Relaxed surfaces of Zr2La2O7 (Fd-3m)

Miller indices refer to the conventional cell with roughly a = 10.8 Å. A slab's termination, or an adsorbate's site, needn't be the most stable one. Unless it was free, the lattice is the bulk crystal's, which may come from another functional.

A (331) slab (20 La, 70 O and 20 Zr atoms), relaxed in r2SCAN with the first 44 atoms held:
110
Lattice="7.6466 0 0 3.8233 16.6654 0 0 0 27.9367" pbc="T T F"
O 1.912 6.999 11.649
Zr 3.823 6.14 11.851
Zr 7.647 6.14 11.851
La 5.735 14.473 11.851
Zr 9.558 14.473 11.851
O 5.735 5.281 12.054
O 3.491 13.233 12.485
O 7.979 13.233 12.485
O 1.912 2.65 12.674
O 5.735 2.193 12.782
La 3.823 0.877 13.092
La 7.647 0.877 13.092
O 4.155 7.818 13.079
O 7.315 7.818 13.079
Zr 5.735 9.21 13.092
La 9.558 9.21 13.092
O 4.155 10.602 13.105
O 7.315 10.602 13.105
O 5.735 16.227 13.402
O 9.558 15.77 13.51
O 3.491 5.187 13.699
O 7.979 5.187 13.699
O 5.735 13.139 14.13
Zr 1.912 3.947 14.332
La 5.735 3.947 14.332
Zr 3.823 12.28 14.332
Zr 7.647 12.28 14.332
O 9.558 11.421 14.535
O 3.491 2.708 14.966
O 7.979 2.708 14.966
O 5.735 8.79 15.155
O 1.912 8.333 15.263
O 4.155 0.076 15.586
O 7.315 0.076 15.586
La 3.823 7.017 15.573
La 7.647 7.017 15.573
O 3.491 13.958 15.56
O 7.979 13.958 15.56
La 5.735 15.35 15.573
Zr 9.558 15.35 15.573
O 5.735 5.701 15.883
O 1.912 5.244 15.991
O 4.155 11.326 16.18
O 7.315 11.326 16.18
O 1.912 6.523 7.856
O 3.637 12.505 8.132
O 7.833 12.505 8.132
La 5.735 13.789 8.07
O 8.087 15.162 8.084
O 11.03 15.162 8.084
Zr 9.558 13.579 8.228
O 5.735 4.133 8.448
La 3.677 5.139 8.414
La 7.793 5.139 8.414
O 1.912 3.593 8.574
O 4.058 9.483 8.881
O 7.412 9.483 8.881
O 5.735 0.844 9.205
La 1.912 8.326 9.306
O 5.735 15.983 9.33
Zr 7.743 16.59 9.435
Zr 11.374 16.59 9.435
Zr 5.735 8.551 9.483
O 4.272 6.961 9.911
O 7.198 6.961 9.911
O 5.735 12.902 10.149
O 9.558 13.216 10.169
La 3.821 11.403 10.404
La 7.649 11.403 10.404
O 3.504 1.66 10.546
O 7.965 1.66 10.546
La 5.735 3.024 10.523
Zr 1.912 2.996 10.598
O 3.469 4.419 10.674
O 8 4.419 10.674
O 9.558 10.142 10.872
O 5.735 9.756 11.013
O 7.95 15.681 11.179
O 11.167 15.681 11.179
O 5.735 2.688 16.648
Zr 3.825 1.742 16.909
Zr 7.645 1.742 16.909
La 9.558 10.144 16.947
Zr 5.735 10.211 16.929
O 1.912 0.894 17.1
O 4.104 8.825 17.517
O 7.366 8.825 17.517
O 9.558 14.849 17.594
O 5.735 14.611 17.733
O 3.801 6.139 17.832
O 7.669 6.139 17.832
O 3.412 3.496 18.003
O 8.058 3.496 18.003
La 5.735 4.624 17.981
Zr 1.912 4.875 18.016
La 3.836 13.151 18.088
La 7.634 13.151 18.088
O 9.558 11.953 18.288
O 5.735 11.58 18.41
O 4.293 0.733 18.581
O 7.177 0.733 18.581
Zr 3.683 7.656 19.085
Zr 7.787 7.656 19.085
O 9.558 8.785 19.132
Zr 9.558 15.956 19.198
La 5.735 16.278 19.22
O 1.912 6.28 19.572
O 5.735 7.46 19.672
O 3.653 14.984 19.755
O 7.816 14.984 19.755

A (211) slab (20 La, 70 O and 20 Zr atoms), relaxed in r2SCAN with the first 38 atoms held:
110
Lattice="7.6466 0 0 0 18.7302 0 0 0 26.6769" pbc="T T F"
O 1.912 2.07 11.514
O 1.912 6.753 11.514
O 4.155 8.314 12.043
O 7.315 8.314 12.043
O 4.155 12.996 12.043
O 7.315 12.996 12.043
Zr 0 6.243 12.235
Zr 3.823 6.243 12.235
La 0 15.609 12.235
La 3.823 15.609 12.235
O 0.332 4.173 12.426
O 3.491 4.173 12.426
O 0.332 18.221 12.426
O 3.491 18.221 12.426
O 5.735 5.734 12.955
O 5.735 10.417 12.955
Zr 1.912 3.122 13.338
La 5.735 3.122 13.338
O 1.912 10.146 13.338
La 1.912 12.487 13.338
Zr 5.735 12.487 13.338
O 1.912 14.828 13.338
O 5.735 0.509 13.722
O 5.735 14.557 13.722
O 0.332 2.07 14.25
O 3.491 2.07 14.25
O 0.332 6.753 14.25
O 3.491 6.753 14.25
Zr 0 0 14.442
Zr 3.823 0 14.442
La 0 9.365 14.442
La 3.823 9.365 14.442
O 4.155 11.977 14.634
O 7.315 11.977 14.634
O 4.155 16.66 14.634
O 7.315 16.66 14.634
O 1.912 4.173 15.163
O 1.912 18.221 15.163
O 6.255 7.299 7.83
O 0.328 15.771 7.785
La 7.39 9.581 7.939
O 3.293 16.534 7.851
O 0.15 11.639 7.964
Zr 3.937 18.279 8.001
O 5.703 3.883 8.621
O 5.627 17.927 8.628
O 1.566 8.489 8.803
O 2.135 13.263 8.824
Zr 1.819 15.289 8.939
La 5.961 15.345 8.881
O 1.9 3.994 9.001
Zr 5.78 5.814 8.961
La 1.839 6.31 9.168
O 5.71 12.96 9.374
O 3.345 0.597 9.559
Zr 0.199 12.477 9.805
O 0.219 0.668 9.972
La 0.051 2.98 10.047
O 3.768 14.781 10.038
La 3.72 3.115 10.1
O 4.107 5.882 10.081
Zr 3.782 12.679 10.05
O 0.219 14.574 10.081
O 7.339 5.731 10.177
O 7.257 10.301 10.165
O 4.244 10.49 10.234
O 1.844 16.696 10.605
O 1.899 11.793 10.906
La 2.004 9.494 10.998
Zr 1.793 18.675 11.049
O 5.797 16.406 11.102
La 5.838 18.68 11.105
O 5.666 2.341 11.156
Zr 5.693 9.522 11.265
Zr 5.693 15.452 15.412
O 5.666 3.903 15.521
Zr 1.793 6.298 15.628
La 5.838 6.294 15.572
O 5.797 8.567 15.575
La 2.004 15.479 15.679
O 1.899 13.181 15.771
O 1.844 8.277 16.072
O 4.244 14.484 16.443
O 7.339 0.512 16.5
O 7.257 14.672 16.512
O 4.107 0.362 16.595
La 3.72 3.128 16.577
La 0.051 3.263 16.63
O 3.768 10.193 16.639
O 0.219 10.4 16.596
Zr 3.782 12.295 16.627
O 0.219 5.575 16.705
Zr 0.199 12.497 16.872
O 3.345 5.647 17.118
O 5.71 12.014 17.303
La 1.839 18.664 17.508
Zr 5.78 0.429 17.716
O 1.9 2.249 17.675
Zr 1.819 9.685 17.737
La 5.961 9.629 17.796
O 2.135 11.711 17.853
O 1.566 16.484 17.874
O 5.627 7.047 18.049
O 5.703 2.36 18.056
Zr 3.937 6.695 18.676
O 0.15 13.334 18.713
La 7.39 15.392 18.738
O 3.293 8.439 18.826
O 6.255 17.675 18.847
O 0.328 9.203 18.892

A (110) slab (12 La, 42 O and 12 Zr atoms), relaxed in r2SCAN with the first 22 atoms held:
66
Lattice="7.6466 0 0 0 10.8139 0 0 0 25.5302" pbc="T T F"
La 0 0 11.643
La 3.823 0 11.643
O 5.735 1.352 11.643
O 1.912 1.821 11.643
O 5.735 4.525 11.643
Zr 0 5.407 11.643
Zr 3.823 5.407 11.643
O 1.912 6.289 11.643
O 5.735 8.993 11.643
O 1.912 9.462 11.643
O 0.332 4.055 13.223
O 3.491 4.055 13.223
O 4.155 6.759 13.223
O 7.315 6.759 13.223
Zr 1.912 2.703 13.555
La 5.735 2.703 13.555
La 1.912 8.11 13.555
Zr 5.735 8.11 13.555
O 0.332 1.352 13.887
O 3.491 1.352 13.887
O 4.155 9.462 13.887
O 7.315 9.462 13.887
O 5.735 0.224 7.26
O 1.912 10.59 7.26
O 1.912 3.739 7.842
O 5.735 7.075 7.842
Zr 0 0 7.923
Zr 3.823 0 7.923
O 5.735 4.082 7.892
La 0 5.407 7.941
La 3.823 5.407 7.941
O 1.912 6.732 7.892
O 0.215 1.398 9.248
O 3.608 1.398 9.248
O 4.039 9.416 9.248
O 7.431 9.416 9.248
Zr 1.912 2.811 9.622
Zr 5.735 8.003 9.622
La 5.735 2.876 9.815
La 1.912 7.938 9.815
O 0.327 4.055 10.031
O 3.496 4.055 10.031
O 4.15 6.759 10.031
O 7.32 6.759 10.031
O 5.735 0.963 15.495
O 1.912 3.68 15.451
O 5.735 3.956 15.529
O 1.912 6.858 15.529
O 5.735 7.134 15.451
O 1.912 9.851 15.495
Zr 0 0 15.573
Zr 3.823 0 15.573
La 0 5.407 15.795
La 3.823 5.407 15.795
O 0.481 1.338 16.978
O 3.342 1.338 16.978
O 4.305 9.476 16.978
O 7.165 9.476 16.978
Zr 1.912 2.838 17.244
Zr 5.735 7.975 17.244
La 5.735 2.541 17.325
La 1.912 8.273 17.325
O 0.167 3.877 17.615
O 3.656 3.877 17.615
O 3.991 6.937 17.615
O 7.479 6.937 17.615

A (111) slab (8 La, 28 O and 8 Zr atoms), relaxed in r2SCAN with the first 18 atoms held:
44
Lattice="7.6466 0 0 -3.8233 6.6221 0 0 0 26.566" pbc="T T F"
O 1.912 0.72 11.484
O -0.332 4.606 11.484
O 4.155 4.606 11.484
Zr 0 0 11.993
Zr 3.823 0 11.993
Zr -1.912 3.311 11.993
La 1.912 3.311 11.993
O -0.332 2.016 12.503
O 4.155 2.016 12.503
O 1.912 5.902 12.503
O -1.912 3.694 14.063
O -3.491 6.43 14.063
O -0.332 6.43 14.063
O 1.912 3.311 14.334
La 0 2.207 15.115
La 3.823 2.207 15.115
Zr -1.912 5.518 15.115
La 1.912 5.518 15.115
O -0.204 2.09 8.044
O 4.027 2.09 8.044
O 1.912 5.754 8.044
O -1.912 5.518 8.292
Zr 5.735 1.104 8.724
La 1.912 1.108 8.854
La 0.004 4.413 8.854
La 3.819 4.413 8.854
O 1.912 3.311 9.817
O 4.238 0.239 10.086
O 7.232 0.239 10.086
O 5.735 2.832 10.086
O 1.912 0.767 16.271
O 5.735 1.104 16.269
O -0.291 4.583 16.271
O 4.115 4.583 16.271
Zr 1.912 1.022 18.225
O 0.388 2.432 18.192
O 3.435 2.432 18.192
Zr -0.071 4.456 18.225
Zr 3.894 4.456 18.225
O 1.912 5.07 18.192
La 5.735 1.104 18.512
O -1.912 3.744 18.856
O -3.448 6.406 18.856
O -0.375 6.406 18.856

A (111) slab (32 La, 112 O and 32 Zr atoms), relaxed in r2SCAN with the first 76 atoms held:
176
Lattice="15.2932 0 0 -7.6466 13.2443 0 0 0 28.1268" pbc="T T F"
Zr 0 0 11.993
Zr 3.823 0 11.993
Zr 7.647 0 11.993
Zr 11.47 0 11.993
Zr -1.912 3.311 11.993
La 1.912 3.311 11.993
Zr 5.735 3.311 11.993
La 9.558 3.311 11.993
Zr -3.823 6.622 11.993
Zr 0 6.622 11.993
Zr 3.823 6.622 11.993
Zr 7.647 6.622 11.993
Zr -5.735 9.933 11.993
La -1.912 9.933 11.993
Zr 1.912 9.933 11.993
La 5.735 9.933 11.993
O -0.332 2.016 12.503
O 4.155 2.016 12.503
O 7.315 2.016 12.503
O 11.802 2.016 12.503
O 1.912 5.902 12.503
O 9.558 5.902 12.503
O -4.155 8.638 12.503
O 0.332 8.638 12.503
O 3.491 8.638 12.503
O 7.979 8.638 12.503
O -1.912 12.524 12.503
O 5.735 12.524 12.503
O -1.912 3.694 14.063
O 5.735 3.694 14.063
O -3.491 6.43 14.063
O -0.332 6.43 14.063
O 4.155 6.43 14.063
O 7.315 6.43 14.063
O -5.735 10.316 14.063
O 1.912 10.316 14.063
O -7.315 13.053 14.063
O -4.155 13.053 14.063
O 0.332 13.053 14.063
O 3.491 13.053 14.063
O 1.912 3.311 14.334
O 9.558 3.311 14.334
O -1.912 9.933 14.334
O 5.735 9.933 14.334
La 0 2.207 15.115
La 3.823 2.207 15.115
La 7.647 2.207 15.115
La 11.47 2.207 15.115
Zr -1.912 5.518 15.115
La 1.912 5.518 15.115
Zr 5.735 5.518 15.115
La 9.558 5.518 15.115
La -3.823 8.83 15.115
La 0 8.83 15.115
La 3.823 8.83 15.115
La 7.647 8.83 15.115
Zr -5.735 12.141 15.115
La -1.912 12.141 15.115
Zr 1.912 12.141 15.115
La 5.735 12.141 15.115
O 5.735 1.104 15.895
O 13.382 1.104 15.895
O 1.912 7.726 15.895
O 9.558 7.726 15.895
O 1.912 0.72 16.166
O 9.558 0.72 16.166
O -0.332 4.606 16.166
O 4.155 4.606 16.166
O 7.315 4.606 16.166
O 11.802 4.606 16.166
O -1.912 7.343 16.166
O 5.735 7.343 16.166
O -4.155 11.229 16.166
O 0.332 11.229 16.166
O 3.491 11.229 16.166
O 7.979 11.229 16.166
O -0.198 2.093 7.96
O 4.063 2.093 7.971
O 7.406 2.093 7.971
O 11.668 2.093 7.96
O 1.933 5.783 7.971
O 9.537 5.783 7.971
O 3.604 8.679 7.971
O 7.866 8.679 7.971
O 5.735 12.37 7.96
O -1.912 5.543 8.165
O 5.735 5.518 8.195
O -5.714 12.128 8.165
O 1.89 12.128 8.165
Zr 13.382 1.104 8.713
La 1.81 1.116 8.833
La 9.66 1.116 8.833
Zr 5.735 1.405 8.844
La -0.04 4.32 8.833
La 11.51 4.32 8.833
La 3.818 4.412 8.812
La 7.652 4.412 8.812
Zr 2.173 7.575 8.844
Zr 9.297 7.575 8.844
La 5.735 7.732 8.812
La 3.885 11.119 8.833
La 7.585 11.119 8.833
La -1.912 7.522 9.165
La -4 11.139 9.165
La 0.176 11.139 9.165
O -1.912 9.933 9.442
O 1.906 3.308 9.714
O 9.564 3.308 9.714
O 5.735 9.939 9.714
O 4.305 0.052 9.891
O 7.165 0.052 9.891
O 5.735 2.995 9.946
O 3.549 6.78 9.946
O 7.92 6.78 9.946
O 0.286 7.013 9.891
O 11.183 7.013 9.891
O 1.716 9.489 9.891
O 9.754 9.489 9.891
O 11.831 0.209 9.957
O 14.932 0.209 9.957
O 13.382 2.894 9.957
O 1.944 0.67 11.454
O 9.526 0.67 11.454
O 4.162 4.61 11.507
O 7.308 4.61 11.507
O -0.36 4.659 11.454
O 11.829 4.659 11.454
O 5.735 7.334 11.507
O -1.912 7.37 11.543
O -4.131 11.215 11.543
O 0.308 11.215 11.543
O 3.432 11.226 11.454
O 8.038 11.226 11.454
O 0.108 2.27 17.509
O 3.708 2.285 17.529
O 7.761 2.285 17.529
O 11.362 2.27 17.509
O 1.922 5.38 17.529
O 9.548 5.38 17.529
O 3.948 8.89 17.529
O 7.522 8.89 17.529
O 5.735 12.016 17.509
O -3.446 9.048 17.951
O -0.378 9.048 17.951
O -1.912 11.704 17.951
Zr -1.912 7.556 18.145
Zr -3.971 11.122 18.145
Zr 0.147 11.122 18.145
La 13.382 1.104 18.222
Zr 1.87 1.239 18.165
Zr 9.6 1.239 18.165
Zr 0.096 4.311 18.165
Zr 11.373 4.311 18.165
Zr 3.732 4.362 18.153
Zr 7.738 4.362 18.153
Zr 5.735 7.831 18.153
Zr 3.962 11.005 18.165
Zr 7.508 11.005 18.165
La 5.735 1.199 18.261
La 1.994 7.678 18.261
La 9.476 7.678 18.261
O 5.735 3.747 18.689
O -1.912 3.758 18.679
O -3.455 6.318 18.702
O -0.368 6.318 18.702
O 4.201 6.404 18.689
O 7.269 6.404 18.689
O -5.814 10.404 18.702
O 1.99 10.404 18.702
O -7.26 13.021 18.679
O 3.436 13.021 18.679
O -4.27 13.077 18.702
O 0.447 13.077 18.702
O 1.888 3.297 19.034
O 9.582 3.297 19.034
O 5.735 9.96 19.034
